Relaxed structures from a DFT study of CH3NC adsorbed on Mo(111)

They can include metastable forms and reference structures, such as a clean host or a free molecule. Learned potentials proposed many of the starting structures, and made any amorphous part.

A slab (C2H3Mo84N), relaxed in rev-vdW-DF2 with the first 42 atoms held:
90
Lattice="11.7814 0 0 -5.8907 10.203 0 0 0 27.5" pbc="T T F"
Mo 9.257 0.486 6
Mo 1.683 1.943 6
Mo 5.891 3.401 6
Mo -1.683 4.859 6
Mo 2.525 6.316 6
Mo 6.732 7.774 6
Mo -0.841 9.231 6
Mo 6.732 0.972 6.909
Mo -0.841 2.429 6.909
Mo 3.366 3.887 6.909
Mo 7.574 5.344 6.909
Mo 0 6.802 6.909
Mo 4.208 8.26 6.909
Mo -3.366 9.717 6.909
Mo 0 0 7.818
Mo 4.208 1.458 7.818
Mo 8.415 2.915 7.818
Mo 0.842 4.373 7.818
Mo 5.049 5.83 7.818
Mo -2.525 7.288 7.818
Mo 1.683 8.745 7.818
Mo 9.257 0.486 8.727
Mo 1.683 1.943 8.727
Mo 5.891 3.401 8.727
Mo -1.683 4.859 8.727
Mo 2.525 6.316 8.727
Mo 6.732 7.774 8.727
Mo -0.841 9.231 8.727
Mo 6.732 0.972 9.636
Mo -0.841 2.429 9.636
Mo 3.366 3.887 9.636
Mo 7.574 5.344 9.636
Mo 0 6.802 9.636
Mo 4.208 8.26 9.636
Mo -3.366 9.717 9.636
Mo 0 0 10.545
Mo 4.208 1.458 10.545
Mo 8.415 2.915 10.545
Mo 0.842 4.373 10.545
Mo 5.049 5.83 10.545
Mo -2.525 7.288 10.545
Mo 1.683 8.745 10.545
Mo 9.256 0.487 11.469
Mo 1.676 1.947 11.467
Mo 5.895 3.395 11.461
Mo -1.686 4.855 11.464
Mo 2.527 6.318 11.463
Mo 6.735 7.778 11.463
Mo -0.835 9.233 11.461
Mo 6.737 0.968 12.402
Mo -0.849 2.422 12.409
Mo 3.362 3.884 12.384
Mo 7.573 5.352 12.361
Mo 0.002 6.795 12.396
Mo 4.204 8.251 12.412
Mo -3.372 9.712 12.394
Mo 4.194 1.45 13.283
Mo 8.4 2.927 13.308
Mo 0.845 4.369 13.292
Mo 5.069 5.829 13.263
Mo -2.521 7.299 13.278
Mo 1.689 8.747 13.297
Mo 5.869 10.198 13.301
Mo 5.858 3.392 14.222
Mo 9.248 0.5 14.299
Mo 1.654 1.932 14.28
Mo -1.676 4.827 14.264
Mo 2.564 6.317 14.289
Mo 6.686 7.767 14.275
Mo -0.843 9.229 14.277
Mo 6.716 0.962 15.033
Mo -0.854 2.423 15.046
Mo 3.351 3.89 15.013
Mo 7.617 5.434 15.006
Mo 0.004 6.785 15.004
Mo -3.384 9.708 15.014
Mo 4.19 8.23 15.058
Mo 4.173 1.418 15.735
Mo 0.843 4.379 15.743
Mo -2.491 7.32 15.742
Mo 1.675 8.742 15.748
Mo 8.294 2.974 15.804
Mo 5.878 10.201 15.75
Mo 5.026 5.663 15.899
C 6.742 4.268 16.562
N 5.78 4.497 17.442
H 4.92 2.627 17.861
C 5.315 3.528 18.403
H 4.499 3.946 19.005
H 6.137 3.188 19.054

A slab (C2H3Mo84N), relaxed in rev-vdW-DF2 with the first 42 atoms held:
90
Lattice="11.7814 0 0 -5.8907 10.203 0 0 0 27.5" pbc="T T F"
Mo 9.257 0.486 6
Mo 1.683 1.943 6
Mo 5.891 3.401 6
Mo -1.683 4.859 6
Mo 2.525 6.316 6
Mo 6.732 7.774 6
Mo -0.841 9.231 6
Mo 6.732 0.972 6.909
Mo -0.841 2.429 6.909
Mo 3.366 3.887 6.909
Mo 7.574 5.344 6.909
Mo 0 6.802 6.909
Mo 4.208 8.26 6.909
Mo -3.366 9.717 6.909
Mo 0 0 7.818
Mo 4.208 1.458 7.818
Mo 8.415 2.915 7.818
Mo 0.842 4.373 7.818
Mo 5.049 5.83 7.818
Mo -2.525 7.288 7.818
Mo 1.683 8.745 7.818
Mo 9.257 0.486 8.727
Mo 1.683 1.943 8.727
Mo 5.891 3.401 8.727
Mo -1.683 4.859 8.727
Mo 2.525 6.316 8.727
Mo 6.732 7.774 8.727
Mo -0.841 9.231 8.727
Mo 6.732 0.972 9.636
Mo -0.841 2.429 9.636
Mo 3.366 3.887 9.636
Mo 7.574 5.344 9.636
Mo 0 6.802 9.636
Mo 4.208 8.26 9.636
Mo -3.366 9.717 9.636
Mo 0 0 10.545
Mo 4.208 1.458 10.545
Mo 8.415 2.915 10.545
Mo 0.842 4.373 10.545
Mo 5.049 5.83 10.545
Mo -2.525 7.288 10.545
Mo 1.683 8.745 10.545
Mo 9.254 0.484 11.419
Mo 1.678 1.944 11.469
Mo 5.89 3.406 11.466
Mo -1.679 4.859 11.472
Mo 2.524 6.32 11.474
Mo 6.734 7.774 11.469
Mo -0.844 9.229 11.472
Mo 6.723 0.971 12.372
Mo -0.835 2.434 12.392
Mo 3.361 3.886 12.402
Mo 7.572 5.344 12.412
Mo -0.004 6.798 12.416
Mo 4.215 8.257 12.384
Mo -3.361 9.718 12.41
Mo 4.2 1.453 13.297
Mo 8.42 2.918 13.294
Mo 0.828 4.368 13.308
Mo 5.05 5.839 13.303
Mo -2.532 7.29 13.309
Mo 1.691 8.748 13.296
Mo 5.886 10.2 13.293
Mo 9.253 0.498 14.099
Mo 1.669 1.935 14.292
Mo 5.889 3.417 14.275
Mo -1.698 4.858 14.29
Mo 2.506 6.327 14.294
Mo 6.748 7.786 14.284
Mo -0.832 9.221 14.296
Mo 6.689 1.002 15.004
Mo 3.36 3.886 15.019
Mo 7.568 5.324 15.049
Mo -0.016 6.798 15.046
Mo -3.367 9.723 15.044
Mo -0.829 2.478 15.1
Mo 4.246 8.218 15.07
Mo 11.648 0.05 15.774
Mo 4.183 1.465 15.758
Mo 8.453 2.764 15.762
Mo 0.868 4.399 15.772
Mo 5.059 5.814 15.768
Mo -2.534 7.295 15.757
Mo 1.794 8.876 15.774
C 3.497 10.163 16.178
N 9.929 1.129 16.79
C 9.934 1.202 18.269
H 10.494 2.095 18.578
H 10.409 0.305 18.703
H 8.9 1.262 18.652

A slab (C2H3Mo84N), relaxed in rev-vdW-DF2 with the first 42 atoms held:
90
Lattice="11.7814 0 0 -5.8907 10.203 0 0 0 27.5" pbc="T T F"
Mo 9.257 0.486 6
Mo 1.683 1.943 6
Mo 5.891 3.401 6
Mo -1.683 4.859 6
Mo 2.525 6.316 6
Mo 6.732 7.774 6
Mo -0.841 9.231 6
Mo 6.732 0.972 6.909
Mo -0.841 2.429 6.909
Mo 3.366 3.887 6.909
Mo 7.574 5.344 6.909
Mo 0 6.802 6.909
Mo 4.208 8.26 6.909
Mo -3.366 9.717 6.909
Mo 0 0 7.818
Mo 4.208 1.458 7.818
Mo 8.415 2.915 7.818
Mo 0.842 4.373 7.818
Mo 5.049 5.83 7.818
Mo -2.525 7.288 7.818
Mo 1.683 8.745 7.818
Mo 9.257 0.486 8.727
Mo 1.683 1.943 8.727
Mo 5.891 3.401 8.727
Mo -1.683 4.859 8.727
Mo 2.525 6.316 8.727
Mo 6.732 7.774 8.727
Mo -0.841 9.231 8.727
Mo 6.732 0.972 9.636
Mo -0.841 2.429 9.636
Mo 3.366 3.887 9.636
Mo 7.574 5.344 9.636
Mo 0 6.802 9.636
Mo 4.208 8.26 9.636
Mo -3.366 9.717 9.636
Mo 0 0 10.545
Mo 4.208 1.458 10.545
Mo 8.415 2.915 10.545
Mo 0.842 4.373 10.545
Mo 5.049 5.83 10.545
Mo -2.525 7.288 10.545
Mo 1.683 8.745 10.545
Mo 9.255 0.491 11.467
Mo 1.683 1.943 11.457
Mo 5.897 3.398 11.472
Mo -1.685 4.854 11.464
Mo 2.523 6.322 11.464
Mo 6.729 7.774 11.461
Mo -0.836 9.234 11.467
Mo 6.734 0.976 12.4
Mo -0.849 2.42 12.402
Mo 3.372 3.879 12.391
Mo 7.57 5.341 12.397
Mo 0.005 6.797 12.393
Mo 4.198 8.263 12.403
Mo -3.366 9.711 12.387
Mo 4.202 1.46 13.294
Mo 8.41 2.903 13.301
Mo 0.832 4.367 13.282
Mo 5.043 5.828 13.281
Mo -2.523 7.278 13.286
Mo 1.676 8.772 13.299
Mo -5.886 10.196 13.291
Mo 1.681 1.942 14.256
Mo 5.924 3.416 14.308
Mo -1.692 4.846 14.274
Mo 2.521 6.298 14.274
Mo 6.735 7.775 14.274
Mo -0.85 9.192 14.257
Mo 9.259 0.491 14.359
Mo -0.775 2.439 15.034
Mo 3.366 3.877 15.01
Mo 7.562 5.396 15.025
Mo 0.019 6.797 15.018
Mo 4.211 8.219 15.021
Mo -3.367 9.706 15.009
Mo 6.56 0.971 15.096
Mo 5.022 5.828 15.746
Mo -2.542 7.277 15.747
Mo -5.861 10.192 15.743
Mo 4.115 1.471 15.773
Mo 8.495 2.979 15.796
Mo 0.836 4.381 15.751
Mo 1.709 8.682 15.787
C 8.402 0.994 16.314
N 7.546 0.197 17.009
C 7.13 0.509 18.38
H 6.921 1.585 18.488
H 0.335 10.139 18.623
H 7.937 0.231 19.078

A slab (C2H3Mo84N), relaxed in rev-vdW-DF2 with the first 42 atoms held:
90
Lattice="11.7814 0 0 -5.8907 10.203 0 0 0 27.5" pbc="T T F"
Mo 9.257 0.486 6
Mo 1.683 1.943 6
Mo 5.891 3.401 6
Mo -1.683 4.859 6
Mo 2.525 6.316 6
Mo 6.732 7.774 6
Mo -0.841 9.231 6
Mo 6.732 0.972 6.909
Mo -0.841 2.429 6.909
Mo 3.366 3.887 6.909
Mo 7.574 5.344 6.909
Mo 0 6.802 6.909
Mo 4.208 8.26 6.909
Mo -3.366 9.717 6.909
Mo 0 0 7.818
Mo 4.208 1.458 7.818
Mo 8.415 2.915 7.818
Mo 0.842 4.373 7.818
Mo 5.049 5.83 7.818
Mo -2.525 7.288 7.818
Mo 1.683 8.745 7.818
Mo 9.257 0.486 8.727
Mo 1.683 1.943 8.727
Mo 5.891 3.401 8.727
Mo -1.683 4.859 8.727
Mo 2.525 6.316 8.727
Mo 6.732 7.774 8.727
Mo -0.841 9.231 8.727
Mo 6.732 0.972 9.636
Mo -0.841 2.429 9.636
Mo 3.366 3.887 9.636
Mo 7.574 5.344 9.636
Mo 0 6.802 9.636
Mo 4.208 8.26 9.636
Mo -3.366 9.717 9.636
Mo 0 0 10.545
Mo 4.208 1.458 10.545
Mo 8.415 2.915 10.545
Mo 0.842 4.373 10.545
Mo 5.049 5.83 10.545
Mo -2.525 7.288 10.545
Mo 1.683 8.745 10.545
Mo -1.686 4.862 11.418
Mo 9.258 0.492 11.471
Mo 1.682 1.94 11.475
Mo 5.888 3.401 11.47
Mo 2.528 6.317 11.463
Mo 6.736 7.774 11.474
Mo -0.844 9.233 11.469
Mo 6.731 0.964 12.41
Mo -0.836 2.421 12.391
Mo 3.367 3.884 12.412
Mo 7.566 5.334 12.384
Mo 0.007 6.804 12.375
Mo 4.212 8.258 12.403
Mo -3.369 9.718 12.416
Mo -0.007 0.011 13.312
Mo 4.209 1.456 13.308
Mo 8.41 2.917 13.293
Mo 0.837 4.365 13.293
Mo 5.05 5.821 13.305
Mo -2.53 7.278 13.295
Mo 1.679 8.751 13.297
Mo -1.673 4.851 14.097
Mo 9.248 0.5 14.29
Mo 1.686 1.954 14.292
Mo 5.886 3.38 14.285
Mo 2.533 6.308 14.274
Mo 6.744 7.78 14.296
Mo -0.863 9.22 14.29
Mo 6.73 0.964 15.042
Mo 0.042 6.819 15.009
Mo 4.207 8.26 15.021
Mo -3.368 9.731 15.044
Mo -0.814 2.387 15.1
Mo 3.342 3.892 15.05
Mo 7.511 5.329 15.066
Mo 4.212 1.455 15.758
Mo 8.513 3.004 15.775
Mo 0.68 4.409 15.764
Mo 5.015 5.824 15.77
Mo -2.482 7.119 15.771
Mo 1.692 8.755 15.759
Mo 5.888 10.169 15.774
C -2.196 5.004 16.172
N -1.466 3.949 16.792
C -1.415 3.913 18.271
H -0.907 2.994 18.589
H 9.348 3.936 18.699
H -0.865 4.792 18.652

A slab (C2H3Mo84N), relaxed in rev-vdW-DF2 with the first 42 atoms held:
90
Lattice="11.7814 0 0 -5.8907 10.203 0 0 0 27.5" pbc="T T F"
Mo 9.257 0.486 6
Mo 1.683 1.943 6
Mo 5.891 3.401 6
Mo -1.683 4.859 6
Mo 2.525 6.316 6
Mo 6.732 7.774 6
Mo -0.841 9.231 6
Mo 6.732 0.972 6.909
Mo -0.841 2.429 6.909
Mo 3.366 3.887 6.909
Mo 7.574 5.344 6.909
Mo 0 6.802 6.909
Mo 4.208 8.26 6.909
Mo -3.366 9.717 6.909
Mo 0 0 7.818
Mo 4.208 1.458 7.818
Mo 8.415 2.915 7.818
Mo 0.842 4.373 7.818
Mo 5.049 5.83 7.818
Mo -2.525 7.288 7.818
Mo 1.683 8.745 7.818
Mo 9.257 0.486 8.727
Mo 1.683 1.943 8.727
Mo 5.891 3.401 8.727
Mo -1.683 4.859 8.727
Mo 2.525 6.316 8.727
Mo 6.732 7.774 8.727
Mo -0.841 9.231 8.727
Mo 6.732 0.972 9.636
Mo -0.841 2.429 9.636
Mo 3.366 3.887 9.636
Mo 7.574 5.344 9.636
Mo 0 6.802 9.636
Mo 4.208 8.26 9.636
Mo -3.366 9.717 9.636
Mo 0 0 10.545
Mo 4.208 1.458 10.545
Mo 8.415 2.915 10.545
Mo 0.842 4.373 10.545
Mo 5.049 5.83 10.545
Mo -2.525 7.288 10.545
Mo 1.683 8.745 10.545
Mo 9.257 0.484 11.469
Mo 1.682 1.937 11.459
Mo 5.885 3.406 11.46
Mo -1.686 4.857 11.464
Mo 2.527 6.32 11.467
Mo 6.73 7.78 11.467
Mo -0.843 9.225 11.466
Mo 6.737 0.96 12.394
Mo -0.85 2.432 12.361
Mo 3.363 3.888 12.384
Mo 7.574 5.348 12.399
Mo 0.003 6.791 12.411
Mo 4.211 8.255 12.409
Mo -3.368 9.711 12.401
Mo -0.006 0.017 13.305
Mo 4.214 1.455 13.282
Mo 8.397 2.918 13.28
Mo 0.823 4.358 13.265
Mo 5.044 5.834 13.294
Mo -2.526 7.292 13.297
Mo 1.673 8.732 13.301
Mo 1.702 1.949 14.223
Mo 9.263 0.455 14.274
Mo 5.899 3.405 14.264
Mo -1.659 4.879 14.273
Mo 2.49 6.292 14.286
Mo 6.719 7.79 14.299
Mo -0.846 9.226 14.287
Mo 6.736 0.96 15.015
Mo -0.942 2.469 15.006
Mo 3.366 3.9 15.009
Mo 7.579 5.348 15.018
Mo 4.201 8.247 15.034
Mo -3.36 9.717 15.037
Mo 0.014 6.778 15.056
Mo 4.238 1.451 15.733
Mo 8.358 2.919 15.748
Mo 5.047 5.833 15.745
Mo -2.546 7.29 15.747
Mo 0.043 0.112 15.802
Mo 1.669 8.732 15.751
Mo 0.949 4.246 15.898
C 0.469 2.083 16.562
N 1.07 2.866 17.444
H 2.91 1.943 17.863
C 2.039 2.404 18.405
H 2.417 3.241 19.005
H 1.61 1.626 19.059
